Relaxed structures from a DFT study of Al substituting for Ni at the coincidence interface of NiAl(110) with two sheets of graphene

They can include metastable forms and reference structures, such as a clean host or a free molecule. Learned potentials proposed many of the starting structures, and made any amorphous part.

A periodic cell (Al55C80Ni53), relaxed in r2SCAN+rVV10 with the first 58 atoms held:
188
Lattice="8.5725 0 0 0 12.1234 0 -4.1205 0 20.717" pbc="T T T"
C -2.242 1.199 15.523
C -0.816 1.199 15.523
C 2.044 1.199 15.521
C 3.47 1.199 15.521
C -2.959 2.412 15.52
C -0.099 2.412 15.523
C 1.327 2.412 15.523
C 4.187 2.412 15.52
C -2.242 3.624 15.518
C -0.817 3.624 15.521
C 2.045 3.624 15.52
C 3.47 3.624 15.517
C -2.959 4.836 15.518
C -0.098 4.836 15.52
C 1.327 4.836 15.518
C 4.188 4.836 15.517
C -2.242 6.049 15.521
C -0.816 6.049 15.519
C 2.044 6.049 15.517
C 3.47 6.049 15.518
C -2.959 7.262 15.518
C -0.098 7.261 15.52
C 1.327 7.261 15.518
C 4.188 7.262 15.517
C -2.242 8.473 15.518
C -0.817 8.473 15.521
C 2.045 8.473 15.52
C 3.47 8.473 15.517
C -2.959 9.685 15.52
C -0.099 9.686 15.523
C 1.327 9.686 15.523
C 4.187 9.686 15.52
C -2.242 10.898 15.523
C -0.816 10.898 15.523
C 2.044 10.899 15.521
C 3.47 10.899 15.521
C -2.96 12.11 15.522
C -0.098 12.11 15.523
C 1.327 12.11 15.521
C 4.188 12.11 15.52
Al -2.02 2.006 19.077
Al 0.838 2.009 19.075
Al 3.696 2.007 19.075
Al -2.019 6.049 19.073
Al 0.839 6.049 19.079
Al 3.695 6.049 19.073
Al -2.02 10.091 19.077
Al 0.838 10.088 19.075
Al 3.696 10.09 19.075
Ni -3.449 4.03 19.255
Ni -0.593 4.028 19.253
Ni 2.267 4.027 19.254
Ni -3.449 8.068 19.255
Ni -0.593 8.07 19.253
Ni 2.267 8.07 19.254
Ni -3.45 12.11 19.255
Ni -0.588 12.11 19.254
Ni 2.263 12.11 19.255
Al 2.101 12.11 0.445
Al 4.959 12.111 0.447
Al 7.814 12.11 0.446
Ni 0.672 2.007 0.469
Ni 3.53 2.007 0.47
Ni 6.387 2.009 0.474
Al 2.101 4.029 0.451
Al 4.957 4.03 0.451
Al 7.816 4.029 0.451
Ni 0.673 6.049 0.476
Ni 3.528 6.049 0.477
Ni 6.388 6.049 0.475
Al 2.1 8.069 0.451
Al 4.957 8.068 0.451
Al 7.816 8.068 0.451
Ni 0.672 10.091 0.47
Ni 3.53 10.091 0.47
Ni 6.386 10.089 0.474
Al 2.101 2.009 2.476
Al 4.958 2.01 2.476
Al 7.816 2.01 2.475
Ni 0.674 4.027 2.469
Ni 3.528 4.028 2.469
Ni 6.387 4.031 2.467
Al 2.101 6.049 2.488
Al 4.953 6.049 2.488
Al 7.822 6.049 2.488
Ni 0.674 8.07 2.469
Ni 3.527 8.07 2.469
Ni 6.387 8.067 2.467
Al 2.101 10.089 2.476
Al 4.958 10.088 2.476
Al 7.816 10.088 2.476
Ni 0.671 12.11 2.453
Ni 3.53 12.111 2.453
Ni 6.387 12.111 2.465
Ni 0.67 2.007 4.494
Ni 3.531 2.007 4.494
Ni 6.387 1.993 4.493
Al -0.757 4.027 4.499
Al 2.101 4.032 4.509
Al 4.959 4.027 4.499
Ni 0.689 6.049 4.524
Ni 3.512 6.049 4.524
Ni 6.387 6.049 4.497
Al -0.757 8.072 4.499
Al 2.101 8.067 4.509
Al 4.959 8.072 4.499
Ni 0.67 10.091 4.494
Ni 3.532 10.091 4.494
Ni 6.387 10.105 4.494
Al -0.752 12.111 4.487
Al 2.101 12.111 4.476
Al 4.953 12.111 4.487
Al -0.749 2.001 6.51
Al 2.101 2.025 6.492
Al 4.951 2 6.51
Ni 0.663 4.05 6.529
Ni 3.539 4.05 6.529
Ni 6.387 4.026 6.517
Al -0.773 6.049 6.502
Al 4.975 6.049 6.502
Ni 0.663 8.049 6.529
Ni 3.538 8.049 6.529
Ni 6.387 8.072 6.516
Al -0.749 10.098 6.51
Al 2.101 10.074 6.492
Al 4.951 10.098 6.51
Ni 0.691 12.111 6.489
Ni 3.511 12.111 6.489
Ni 6.387 12.111 6.497
Al 2.101 6.049 6.62
Ni 0.723 1.973 8.421
Ni 3.479 1.973 8.421
Ni 6.387 1.964 8.415
Ni 0.724 10.125 8.421
Ni 3.478 10.125 8.421
Ni 6.387 10.134 8.415
Ni 0.484 6.05 8.495
Ni 3.717 6.049 8.495
Al -0.71 3.878 8.627
Al 4.912 3.878 8.627
Al 2.101 4.058 8.621
Al 2.101 8.04 8.622
Al -0.71 8.221 8.626
Al 4.912 8.22 8.627
Al -0.743 12.111 8.6
Al 2.101 12.111 8.641
Al 4.945 12.11 8.601
Al 6.388 6.049 8.914
C -1.518 0.029 12.177
C 1.344 0.029 12.175
C 2.769 0.029 12.174
C 5.63 0.029 12.177
C -0.799 1.241 12.182
C 0.625 1.241 12.179
C 3.487 1.241 12.179
C 4.911 1.241 12.181
C -1.518 2.453 12.193
C 1.344 2.453 12.188
C 2.768 2.453 12.188
C 5.63 2.453 12.193
C -0.799 3.665 12.205
C 0.626 3.665 12.2
C 3.487 3.665 12.2
C 4.911 3.665 12.204
C -1.518 4.878 12.224
C 1.344 4.878 12.205
C 2.768 4.878 12.204
C 5.63 4.878 12.224
C -0.798 6.09 12.228
C 0.625 6.09 12.212
C 3.487 6.09 12.212
C 4.911 6.09 12.227
C -1.518 7.303 12.223
C 1.344 7.303 12.204
C 2.769 7.303 12.204
C 5.63 7.303 12.224
C -0.799 8.516 12.204
C 0.626 8.515 12.198
C 3.487 8.515 12.199
C 4.911 8.516 12.203
C -1.518 9.728 12.191
C 1.344 9.728 12.187
C 2.768 9.728 12.187
C 5.63 9.728 12.192
C -0.799 10.939 12.181
C 0.625 10.939 12.179
C 3.487 10.939 12.179
C 4.912 10.939 12.181

A periodic cell (Al55C80Ni53), relaxed in r2SCAN+rVV10 with the first 58 atoms held:
188
Lattice="8.5725 0 0 0 12.1234 0 -4.1205 0 20.717" pbc="T T T"
C -2.242 1.199 15.523
C -0.816 1.199 15.523
C 2.044 1.199 15.521
C 3.47 1.199 15.521
C -2.959 2.412 15.52
C -0.099 2.412 15.523
C 1.327 2.412 15.523
C 4.187 2.412 15.52
C -2.242 3.624 15.518
C -0.817 3.624 15.521
C 2.045 3.624 15.52
C 3.47 3.624 15.517
C -2.959 4.836 15.518
C -0.098 4.836 15.52
C 1.327 4.836 15.518
C 4.188 4.836 15.517
C -2.242 6.049 15.521
C -0.816 6.049 15.519
C 2.044 6.049 15.517
C 3.47 6.049 15.518
C -2.959 7.262 15.518
C -0.098 7.261 15.52
C 1.327 7.261 15.518
C 4.188 7.262 15.517
C -2.242 8.473 15.518
C -0.817 8.473 15.521
C 2.045 8.473 15.52
C 3.47 8.473 15.517
C -2.959 9.685 15.52
C -0.099 9.686 15.523
C 1.327 9.686 15.523
C 4.187 9.686 15.52
C -2.242 10.898 15.523
C -0.816 10.898 15.523
C 2.044 10.899 15.521
C 3.47 10.899 15.521
C -2.96 12.11 15.522
C -0.098 12.11 15.523
C 1.327 12.11 15.521
C 4.188 12.11 15.52
Al -2.02 2.006 19.077
Al 0.838 2.009 19.075
Al 3.696 2.007 19.075
Al -2.019 6.049 19.073
Al 0.839 6.049 19.079
Al 3.695 6.049 19.073
Al -2.02 10.091 19.077
Al 0.838 10.088 19.075
Al 3.696 10.09 19.075
Ni -3.449 4.03 19.255
Ni -0.593 4.028 19.253
Ni 2.267 4.027 19.254
Ni -3.449 8.068 19.255
Ni -0.593 8.07 19.253
Ni 2.267 8.07 19.254
Ni -3.45 12.11 19.255
Ni -0.588 12.11 19.254
Ni 2.263 12.11 19.255
Al 2.101 4.028 0.445
Al 4.959 4.029 0.445
Al 7.814 4.028 0.446
Ni 0.672 2.008 0.469
Ni 3.53 2.009 0.469
Ni 6.387 2.007 0.474
Ni 0.672 6.048 0.469
Ni 3.528 6.048 0.469
Ni 6.388 6.05 0.473
Al 2.101 8.07 0.451
Al 4.957 8.07 0.451
Al 7.816 8.071 0.451
Ni 0.673 10.09 0.477
Ni 3.529 10.09 0.477
Ni 6.387 10.09 0.475
Al 2.101 12.11 0.45
Al 4.957 12.109 0.452
Al 7.816 12.11 0.451
Al 2.101 2.007 2.475
Al 4.958 2.006 2.475
Al 7.816 2.006 2.475
Ni 0.672 4.028 2.452
Ni 3.53 4.029 2.452
Ni 6.387 4.029 2.464
Al 2.101 6.051 2.475
Al 4.958 6.051 2.474
Al 7.817 6.051 2.475
Ni 0.674 8.069 2.469
Ni 3.528 8.069 2.469
Ni 6.387 8.072 2.467
Al 2.101 10.09 2.488
Al 4.953 10.09 2.489
Al 7.821 10.09 2.488
Ni 0.674 12.111 2.469
Ni 3.527 12.112 2.47
Ni 6.387 12.108 2.468
Ni 0.67 2.009 4.494
Ni 3.532 2.009 4.493
Ni 6.387 2.023 4.493
Al -0.752 4.029 4.486
Al 2.101 4.029 4.475
Al 4.954 4.029 4.486
Ni 0.671 6.049 4.493
Ni 3.531 6.049 4.494
Ni 6.387 6.034 4.492
Al -0.757 8.068 4.498
Al 2.101 8.073 4.509
Al 4.959 8.068 4.499
Ni 0.689 10.09 4.525
Ni 3.513 10.091 4.525
Ni 6.387 10.091 4.498
Al -0.756 12.113 4.499
Al 2.101 12.108 4.509
Al 4.959 12.113 4.499
Al -0.749 2.017 6.509
Al 2.101 1.993 6.492
Al 4.951 2.016 6.509
Ni 0.69 4.03 6.488
Ni 3.513 4.029 6.488
Ni 6.387 4.029 6.496
Al -0.75 6.043 6.508
Al 4.952 6.042 6.508
Al 2.101 6.066 6.493
Ni 0.663 8.091 6.528
Ni 3.539 8.091 6.528
Ni 6.388 8.068 6.514
Al -0.773 10.091 6.505
Al 4.976 10.091 6.505
Ni 0.664 12.091 6.529
Ni 3.538 12.091 6.529
Ni 6.387 12.115 6.514
Al 2.101 10.091 6.619
Ni 0.724 2.042 8.421
Ni 3.479 2.042 8.42
Ni 6.387 2.057 8.414
Ni 0.719 6.016 8.421
Ni 3.483 6.016 8.421
Ni 6.388 6.004 8.412
Ni 0.491 10.093 8.495
Ni 3.712 10.092 8.495
Al -0.713 0.138 8.622
Al 4.916 0.138 8.624
Al -0.741 4.029 8.602
Al 2.102 4.032 8.633
Al 4.943 4.029 8.602
Al -0.711 7.923 8.624
Al 4.914 7.922 8.624
Al 2.101 8.096 8.621
Al 2.102 12.084 8.626
Al 6.388 10.089 8.93
C -0.851 1.153 12.198
C 0.573 1.152 12.192
C 3.435 1.152 12.193
C 4.86 1.153 12.197
C -1.57 2.364 12.183
C 1.293 2.364 12.181
C 2.716 2.364 12.181
C 5.579 2.364 12.184
C -0.851 3.576 12.174
C 0.574 3.576 12.175
C 3.435 3.576 12.175
C 4.86 3.576 12.174
C -1.57 4.789 12.177
C 1.292 4.789 12.175
C 2.717 4.789 12.175
C 5.578 4.789 12.177
C -0.85 6.001 12.188
C 0.573 6.001 12.183
C 3.436 6.001 12.184
C 4.859 6.001 12.188
C -1.569 7.213 12.203
C 1.292 7.213 12.195
C 2.717 7.213 12.194
C 5.578 7.213 12.203
C -0.85 8.425 12.215
C 0.574 8.425 12.209
C 3.435 8.425 12.21
C 4.859 8.425 12.215
C -1.569 9.638 12.228
C 1.292 9.638 12.213
C 2.716 9.638 12.213
C 5.578 9.638 12.23
C -0.85 10.851 12.227
C 0.574 10.85 12.215
C 3.435 10.85 12.215
C 4.859 10.851 12.227
C -1.569 12.064 12.217
C 1.292 12.063 12.202
C 2.717 12.063 12.201
C 5.578 12.063 12.217

A periodic cell (Al55C80Ni53), relaxed in r2SCAN+rVV10 with the first 58 atoms held:
188
Lattice="8.5725 0 0 0 12.1234 0 -4.1205 0 20.717" pbc="T T T"
C -2.242 1.199 15.523
C -0.816 1.199 15.523
C 2.044 1.199 15.521
C 3.47 1.199 15.521
C -2.959 2.412 15.52
C -0.099 2.412 15.523
C 1.327 2.412 15.523
C 4.187 2.412 15.52
C -2.242 3.624 15.518
C -0.817 3.624 15.521
C 2.045 3.624 15.52
C 3.47 3.624 15.517
C -2.959 4.836 15.518
C -0.098 4.836 15.52
C 1.327 4.836 15.518
C 4.188 4.836 15.517
C -2.242 6.049 15.521
C -0.816 6.049 15.519
C 2.044 6.049 15.517
C 3.47 6.049 15.518
C -2.959 7.262 15.518
C -0.098 7.261 15.52
C 1.327 7.261 15.518
C 4.188 7.262 15.517
C -2.242 8.473 15.518
C -0.817 8.473 15.521
C 2.045 8.473 15.52
C 3.47 8.473 15.517
C -2.959 9.685 15.52
C -0.099 9.686 15.523
C 1.327 9.686 15.523
C 4.187 9.686 15.52
C -2.242 10.898 15.523
C -0.816 10.898 15.523
C 2.044 10.899 15.521
C 3.47 10.899 15.521
C -2.96 12.11 15.522
C -0.098 12.11 15.523
C 1.327 12.11 15.521
C 4.188 12.11 15.52
Al -2.02 2.006 19.077
Al 0.838 2.009 19.075
Al 3.696 2.007 19.075
Al -2.019 6.049 19.073
Al 0.839 6.049 19.079
Al 3.695 6.049 19.073
Al -2.02 10.091 19.077
Al 0.838 10.088 19.075
Al 3.696 10.09 19.075
Ni -3.449 4.03 19.255
Ni -0.593 4.028 19.253
Ni 2.267 4.027 19.254
Ni -3.449 8.068 19.255
Ni -0.593 8.07 19.253
Ni 2.267 8.07 19.254
Ni -3.45 12.11 19.255
Ni -0.588 12.11 19.254
Ni 2.263 12.11 19.255
Al 2.099 4.028 0.446
Al 4.957 4.028 0.444
Al 7.816 4.028 0.446
Al 4.957 8.07 0.45
Ni 0.671 2.006 0.473
Ni 3.529 2.008 0.469
Ni 6.386 2.008 0.469
Ni 0.671 6.049 0.473
Ni 3.528 6.048 0.469
Ni 6.387 6.048 0.469
Al 2.101 8.07 0.451
Al 7.814 8.07 0.451
Ni 0.671 10.09 0.475
Ni 3.53 10.089 0.477
Ni 6.385 10.089 0.477
Al 2.101 12.109 0.451
Al 4.957 12.109 0.452
Al 7.814 12.109 0.451
Al 2.1 2.005 2.475
Al 4.957 2.006 2.475
Al 7.814 2.005 2.475
Ni 0.671 4.028 2.464
Ni 3.528 4.028 2.452
Ni 6.386 4.028 2.452
Al 4.957 6.05 2.475
Al 2.1 6.05 2.475
Al 7.814 6.051 2.475
Ni 0.671 8.072 2.467
Ni 3.53 8.068 2.469
Ni 6.384 8.068 2.469
Al 2.105 10.089 2.489
Al 4.957 10.089 2.489
Al 7.809 10.089 2.489
Ni 0.671 12.107 2.467
Ni 3.53 12.111 2.47
Ni 6.384 12.111 2.47
Ni 0.67 2.022 4.492
Ni 3.526 2.007 4.494
Ni 6.387 2.008 4.493
Al -0.763 4.027 4.486
Al 2.104 4.027 4.486
Al 4.956 4.027 4.475
Ni 0.67 6.033 4.492
Ni 3.526 6.047 4.492
Ni 6.387 6.047 4.493
Al -0.758 8.066 4.499
Al 2.099 8.067 4.498
Al 4.956 8.072 4.509
Ni 0.67 10.089 4.498
Ni 3.544 10.089 4.526
Ni 6.369 10.089 4.526
Al -0.758 12.111 4.498
Al 2.098 12.111 4.499
Al 4.957 12.106 4.509
Al -0.766 2.014 6.508
Al 2.105 2.014 6.509
Al 4.956 1.99 6.492
Ni 0.67 4.027 6.496
Ni 3.546 4.027 6.487
Ni 6.366 4.027 6.487
Al -0.766 6.04 6.509
Al 2.106 6.04 6.508
Al 4.956 6.064 6.49
Ni 0.67 8.064 6.514
Ni 3.518 8.09 6.528
Ni 6.394 8.089 6.528
Al -0.741 10.089 6.505
Al 2.08 10.088 6.506
Ni 0.669 12.113 6.515
Ni 3.518 12.088 6.528
Ni 6.394 12.088 6.528
Al 4.956 10.089 6.62
Ni 3.577 2.042 8.419
Ni 6.336 2.04 8.419
Ni 0.668 2.052 8.414
Ni 0.673 6.002 8.414
Ni 3.577 6.014 8.417
Ni 6.331 6.014 8.42
Ni 3.342 10.088 8.495
Ni 6.572 10.088 8.497
Al -0.806 0.135 8.626
Al 2.144 0.136 8.623
Al -0.774 4.029 8.598
Al 2.113 4.027 8.602
Al 4.955 4.026 8.638
Al -0.804 7.916 8.622
Al 2.143 7.921 8.625
Al 4.955 8.097 8.624
Al 4.955 12.082 8.621
Al 0.665 10.09 8.933
C -2.274 1.189 12.191
C 0.588 1.189 12.195
C 2.013 1.189 12.197
C 4.874 1.189 12.192
C -1.555 2.401 12.182
C -0.131 2.401 12.183
C 2.732 2.4 12.183
C 4.155 2.4 12.182
C -2.273 3.613 12.175
C 0.588 3.613 12.175
C 2.013 3.613 12.175
C 4.874 3.613 12.174
C -1.555 4.825 12.174
C -0.131 4.825 12.174
C 2.731 4.825 12.176
C 4.156 4.826 12.177
C -2.274 6.037 12.18
C 0.589 6.037 12.182
C 2.012 6.037 12.186
C 4.875 6.037 12.183
C -1.555 7.249 12.191
C -0.13 7.249 12.195
C 2.731 7.249 12.196
C 4.156 7.249 12.193
C -2.273 8.462 12.202
C 0.588 8.461 12.213
C 2.014 8.462 12.213
C 4.874 8.462 12.199
C -1.556 9.674 12.212
C -0.131 9.674 12.22
C 2.732 9.675 12.22
C 4.156 9.675 12.211
C -2.274 10.886 12.208
C 0.589 10.887 12.218
C 2.014 10.887 12.223
C 4.875 10.887 12.208
C -1.555 12.1 12.202
C -0.131 12.101 12.207
C 2.732 12.1 12.208
C 4.156 12.1 12.204

A periodic cell (Al54C80Ni54), relaxed in r2SCAN+rVV10 with the first 58 atoms held:
188
Lattice="8.5725 0 0 0 12.1234 0 -4.1205 0 20.717" pbc="T T T"
C -2.242 1.199 15.523
C -0.816 1.199 15.523
C 2.044 1.199 15.521
C 3.47 1.199 15.521
C -2.959 2.412 15.52
C -0.099 2.412 15.523
C 1.327 2.412 15.523
C 4.187 2.412 15.52
C -2.242 3.624 15.518
C -0.817 3.624 15.521
C 2.045 3.624 15.52
C 3.47 3.624 15.517
C -2.959 4.836 15.518
C -0.098 4.836 15.52
C 1.327 4.836 15.518
C 4.188 4.836 15.517
C -2.242 6.049 15.521
C -0.816 6.049 15.519
C 2.044 6.049 15.517
C 3.47 6.049 15.518
C -2.959 7.262 15.518
C -0.098 7.261 15.52
C 1.327 7.261 15.518
C 4.188 7.262 15.517
C -2.242 8.473 15.518
C -0.817 8.473 15.521
C 2.045 8.473 15.52
C 3.47 8.473 15.517
C -2.959 9.685 15.52
C -0.099 9.686 15.523
C 1.327 9.686 15.523
C 4.187 9.686 15.52
C -2.242 10.898 15.523
C -0.816 10.898 15.523
C 2.044 10.899 15.521
C 3.47 10.899 15.521
C -2.96 12.11 15.522
C -0.098 12.11 15.523
C 1.327 12.11 15.521
C 4.188 12.11 15.52
Al -2.02 2.006 19.077
Al 0.838 2.009 19.075
Al 3.696 2.007 19.075
Al -2.019 6.049 19.073
Al 0.839 6.049 19.079
Al 3.695 6.049 19.073
Al -2.02 10.091 19.077
Al 0.838 10.088 19.075
Al 3.696 10.09 19.075
Ni -3.449 4.03 19.255
Ni -0.593 4.028 19.253
Ni 2.267 4.027 19.254
Ni -3.449 8.068 19.255
Ni -0.593 8.07 19.253
Ni 2.267 8.07 19.254
Ni -3.45 12.11 19.255
Ni -0.588 12.11 19.254
Ni 2.263 12.11 19.255
Ni 0.672 2.007 0.474
Ni 3.53 2.008 0.474
Ni 6.387 2.008 0.474
Al 2.101 4.028 0.451
Al 4.958 4.028 0.45
Al 7.816 4.028 0.451
Ni 0.672 6.049 0.474
Ni 3.528 6.049 0.474
Ni 6.388 6.049 0.474
Al 2.101 8.069 0.451
Al 4.958 8.069 0.45
Al 7.816 8.069 0.451
Ni 0.672 10.09 0.474
Ni 3.53 10.09 0.474
Ni 6.387 10.09 0.474
Al 2.101 12.11 0.451
Al 4.958 12.11 0.452
Al 7.815 12.11 0.451
Al 2.101 2.007 2.485
Al 4.958 2.008 2.485
Al 7.815 2.007 2.485
Ni 0.672 4.028 2.467
Ni 3.529 4.028 2.467
Ni 6.387 4.028 2.467
Al 2.1 6.049 2.485
Al 4.958 6.049 2.485
Al 7.816 6.049 2.485
Ni 0.672 8.069 2.467
Ni 3.529 8.069 2.467
Ni 6.387 8.069 2.467
Al 2.101 10.09 2.485
Al 4.958 10.09 2.485
Al 7.815 10.09 2.485
Ni 0.672 12.11 2.467
Ni 3.529 12.11 2.467
Ni 6.387 12.11 2.467
Ni 0.672 2.008 4.515
Ni 3.529 2.007 4.515
Ni 6.387 2.008 4.515
Al -0.757 4.028 4.497
Al 2.101 4.028 4.497
Al 4.958 4.028 4.497
Ni 0.671 6.049 4.515
Ni 3.529 6.049 4.514
Ni 6.387 6.049 4.515
Al -0.757 8.069 4.497
Al 2.101 8.069 4.497
Al 4.958 8.069 4.497
Ni 0.672 10.09 4.515
Ni 3.529 10.09 4.515
Ni 6.387 10.09 4.515
Al -0.757 12.11 4.497
Al 2.1 12.11 4.497
Al 4.958 12.11 4.497
Al -0.757 2.008 6.53
Al 2.1 2.007 6.531
Al 4.958 2.007 6.531
Ni 0.672 4.028 6.508
Ni 3.529 4.028 6.508
Ni 6.386 4.028 6.508
Al -0.757 6.049 6.532
Al 2.101 6.049 6.53
Al 4.958 6.049 6.53
Ni 0.672 8.069 6.508
Ni 3.529 8.069 6.508
Ni 6.386 8.069 6.508
Al -0.757 10.089 6.531
Al 2.1 10.09 6.531
Al 4.958 10.09 6.531
Ni 0.671 12.11 6.508
Ni 3.529 12.11 6.508
Ni 6.388 12.11 6.509
Ni 0.67 2.007 8.444
Ni 3.529 2.009 8.444
Ni 6.388 2.007 8.444
Ni 0.675 6.048 8.445
Ni 3.529 6.049 8.442
Ni 6.383 6.048 8.445
Ni 0.67 10.091 8.444
Ni 3.529 10.088 8.444
Ni 6.388 10.09 8.445
Al -0.757 4.03 8.622
Al 2.1 4.027 8.626
Al 4.958 4.027 8.626
Al -0.757 8.067 8.621
Al 2.1 8.07 8.626
Al 4.958 8.07 8.626
Al -0.757 12.11 8.627
Al 2.102 12.11 8.623
Al 4.957 12.11 8.623
C -2.205 1.183 12.181
C 0.657 1.183 12.181
C 2.081 1.183 12.184
C 4.943 1.183 12.183
C -1.486 2.395 12.181
C -0.062 2.395 12.182
C 2.801 2.395 12.182
C 4.224 2.395 12.182
C -2.205 3.607 12.181
C 0.657 3.607 12.181
C 2.082 3.607 12.18
C 4.943 3.607 12.179
C -1.486 4.82 12.179
C -0.062 4.82 12.179
C 2.8 4.82 12.181
C 4.224 4.82 12.182
C -2.205 6.032 12.179
C 0.658 6.032 12.178
C 2.081 6.032 12.183
C 4.943 6.032 12.182
C -1.486 7.244 12.179
C -0.062 7.244 12.179
C 2.8 7.244 12.181
C 4.225 7.244 12.181
C -2.205 8.457 12.181
C 0.657 8.457 12.181
C 2.082 8.457 12.18
C 4.943 8.457 12.179
C -1.486 9.669 12.181
C -0.062 9.669 12.182
C 2.801 9.669 12.182
C 4.224 9.669 12.182
C -2.205 10.881 12.181
C 0.657 10.881 12.181
C 2.081 10.881 12.184
C 4.943 10.881 12.183
C -1.486 12.094 12.18
C -0.062 12.094 12.18
C 2.8 12.094 12.183
C 4.225 12.094 12.184

A periodic cell (Al54C80Ni54), relaxed in r2SCAN+rVV10 with the first 58 atoms held:
188
Lattice="8.5725 0 0 0 12.1234 0 -4.1205 0 20.717" pbc="T T T"
C -2.242 1.199 15.523
C -0.816 1.199 15.523
C 2.044 1.199 15.521
C 3.47 1.199 15.521
C -2.959 2.412 15.52
C -0.099 2.412 15.523
C 1.327 2.412 15.523
C 4.187 2.412 15.52
C -2.242 3.624 15.518
C -0.817 3.624 15.521
C 2.045 3.624 15.52
C 3.47 3.624 15.517
C -2.959 4.836 15.518
C -0.098 4.836 15.52
C 1.327 4.836 15.518
C 4.188 4.836 15.517
C -2.242 6.049 15.521
C -0.816 6.049 15.519
C 2.044 6.049 15.517
C 3.47 6.049 15.518
C -2.959 7.262 15.518
C -0.098 7.261 15.52
C 1.327 7.261 15.518
C 4.188 7.262 15.517
C -2.242 8.473 15.518
C -0.817 8.473 15.521
C 2.045 8.473 15.52
C 3.47 8.473 15.517
C -2.959 9.685 15.52
C -0.099 9.686 15.523
C 1.327 9.686 15.523
C 4.187 9.686 15.52
C -2.242 10.898 15.523
C -0.816 10.898 15.523
C 2.044 10.899 15.521
C 3.47 10.899 15.521
C -2.96 12.11 15.522
C -0.098 12.11 15.523
C 1.327 12.11 15.521
C 4.188 12.11 15.52
Al -2.02 2.006 19.077
Al 0.838 2.009 19.075
Al 3.696 2.007 19.075
Al -2.019 6.049 19.073
Al 0.839 6.049 19.079
Al 3.695 6.049 19.073
Al -2.02 10.091 19.077
Al 0.838 10.088 19.075
Al 3.696 10.09 19.075
Ni -3.449 4.03 19.255
Ni -0.593 4.028 19.253
Ni 2.267 4.027 19.254
Ni -3.449 8.068 19.255
Ni -0.593 8.07 19.253
Ni 2.267 8.07 19.254
Ni -3.45 12.11 19.255
Ni -0.588 12.11 19.254
Ni 2.263 12.11 19.255
Ni 0.672 2.007 0.474
Ni 3.53 2.008 0.474
Ni 6.387 2.008 0.474
Al 2.101 4.028 0.451
Al 4.958 4.028 0.45
Al 7.816 4.028 0.451
Ni 0.672 6.049 0.474
Ni 3.529 6.049 0.474
Ni 6.388 6.049 0.474
Al 2.101 8.069 0.451
Al 4.958 8.069 0.45
Al 7.816 8.069 0.451
Ni 0.672 10.09 0.474
Ni 3.53 10.09 0.474
Ni 6.387 10.089 0.474
Al 2.101 12.11 0.451
Al 4.958 12.11 0.452
Al 7.815 12.11 0.451
Al 2.1 2.007 2.485
Al 4.958 2.007 2.485
Al 7.815 2.007 2.485
Ni 0.672 4.028 2.467
Ni 3.529 4.028 2.467
Ni 6.387 4.028 2.467
Al 2.1 6.048 2.485
Al 4.958 6.048 2.485
Al 7.816 6.048 2.485
Ni 0.672 8.069 2.467
Ni 3.529 8.069 2.467
Ni 6.387 8.069 2.467
Al 2.1 10.09 2.485
Al 4.958 10.09 2.485
Al 7.815 10.09 2.485
Ni 0.672 12.11 2.467
Ni 3.529 12.11 2.467
Ni 6.387 12.11 2.467
Ni 0.672 2.007 4.515
Ni 3.529 2.007 4.515
Ni 6.387 2.007 4.515
Al -0.757 4.028 4.497
Al 2.1 4.028 4.497
Al 4.958 4.028 4.497
Ni 0.672 6.048 4.515
Ni 3.529 6.048 4.515
Ni 6.387 6.048 4.515
Al -0.757 8.069 4.497
Al 2.1 8.069 4.497
Al 4.958 8.069 4.497
Ni 0.672 10.09 4.515
Ni 3.529 10.09 4.515
Ni 6.387 10.09 4.516
Al -0.757 12.11 4.497
Al 2.1 12.11 4.497
Al 4.958 12.11 4.497
Al -0.756 2.007 6.531
Al 2.1 2.008 6.53
Al 4.958 2.007 6.531
Ni 0.671 4.028 6.508
Ni 3.53 4.028 6.508
Ni 6.387 4.028 6.508
Al -0.757 6.048 6.53
Al 2.1 6.048 6.532
Al 4.958 6.048 6.53
Ni 0.671 8.069 6.508
Ni 3.53 8.069 6.508
Ni 6.387 8.069 6.508
Al -0.756 10.09 6.531
Al 2.1 10.089 6.53
Al 4.958 10.09 6.531
Ni 0.673 12.11 6.508
Ni 3.529 12.11 6.509
Ni 6.387 12.11 6.508
Ni 0.674 2.007 8.445
Ni 3.528 2.006 8.444
Ni 6.386 2.009 8.444
Ni 0.668 6.048 8.445
Ni 3.532 6.048 8.445
Ni 6.387 6.048 8.442
Ni 0.674 10.09 8.445
Ni 3.528 10.091 8.444
Ni 6.386 10.088 8.444
Al -0.757 4.027 8.626
Al 2.101 4.03 8.622
Al 4.958 4.027 8.626
Al -0.757 8.07 8.626
Al 2.101 8.067 8.622
Al 4.958 8.07 8.626
Al -0.758 12.11 8.622
Al 2.101 12.11 8.627
Al 4.959 12.11 8.624
C -0.889 1.206 12.184
C 0.535 1.206 12.181
C 3.398 1.207 12.182
C 4.822 1.206 12.184
C -1.608 2.418 12.183
C 1.255 2.418 12.182
C 2.679 2.418 12.182
C 5.541 2.418 12.184
C -0.889 3.631 12.181
C 0.536 3.631 12.181
C 3.397 3.631 12.182
C 4.822 3.631 12.181
C -1.607 4.844 12.182
C 1.254 4.843 12.18
C 2.679 4.843 12.179
C 5.54 4.844 12.182
C -0.888 6.055 12.183
C 0.535 6.055 12.179
C 3.398 6.055 12.179
C 4.822 6.055 12.183
C -1.607 7.267 12.182
C 1.254 7.268 12.179
C 2.679 7.268 12.179
C 5.54 7.267 12.182
C -0.889 8.48 12.18
C 0.536 8.48 12.181
C 3.397 8.48 12.182
C 4.822 8.48 12.18
C -1.608 9.693 12.182
C 1.254 9.693 12.181
C 2.679 9.693 12.182
C 5.541 9.693 12.183
C -0.889 10.905 12.184
C 0.535 10.904 12.181
C 3.398 10.904 12.182
C 4.822 10.904 12.184
C -1.607 12.117 12.184
C 1.254 12.117 12.181
C 2.679 12.117 12.18
C 5.54 12.117 12.184
